Relaxed crystal structures

GdRu4Sn4Sb2 (I-42m), relaxed in r2SCAN:
{"group": "I-42m", "cell": {"a": 6.851, "c": 9.858}, "sites": [["Gd", "2a", 0, 0, 0], ["Ru", "8i", 0.1804, 0.1804, 0.424], ["Sn", "8i", 0.1684, 0.1684, 0.7058], ["Sb", "4c", 0, 0.5, 0]]}

GdZr2Ir3Sb3 (Imm2), relaxed in r2SCAN:
{"group": "Imm2", "cell": {"a": 4.521, "b": 13.636, "c": 6.425}, "sites": [["Gd", "2a", 0, 0, 0], ["Zr", "4d", 0, 0.3321, 0.0067], ["Sb", "2a", 0, 0, 0.496], ["Sb", "4d", 0, 0.3325, 0.5098], ["Ir", "2b", 0, 0.5, 0.232], ["Ir", "4d", 0, 0.1722, 0.2641]]}

GdNbIr2Sb2 (I-42d), relaxed in r2SCAN:
{"group": "I-42d", "cell": {"a": 6.377, "c": 12.77}, "sites": [["Gd", "4a", 0, 0, 0], ["Nb", "4b", 0, 0, 0.5], ["Ir", "8d", 0.2829, 0.25, 0.125], ["Sb", "8c", 0, 0, 0.2468]]}

GdTaIr2Sb2 (I-42d), relaxed in r2SCAN:
{"group": "I-42d", "cell": {"a": 6.376, "c": 12.761}, "sites": [["Gd", "4a", 0, 0, 0], ["Ta", "4b", 0, 0, 0.5], ["Ir", "8d", 0.2846, 0.25, 0.125], ["Sb", "8c", 0, 0, 0.2466]]}

GdRu4Ge4Sb2 (I-42m), relaxed in r2SCAN:
{"group": "I-42m", "cell": {"a": 6.74, "c": 9.006}, "sites": [["Gd", "2a", 0, 0, 0], ["Ru", "8i", 0.1715, 0.1715, 0.4105], ["Ge", "8i", 0.1722, 0.1722, 0.7002], ["Sb", "4c", 0, 0.5, 0]]}

CaRu4Ge4Sb2 (I-42m), no spin, relaxed in r2SCAN:
{"group": "I-42m", "cell": {"a": 6.721, "c": 9.078}, "sites": [["Ca", "2a", 0, 0, 0], ["Ru", "8i", 0.1621, 0.1621, 0.4076], ["Ge", "8i", 0.1799, 0.1799, 0.7008], ["Sb", "4c", 0, 0.5, 0]]}
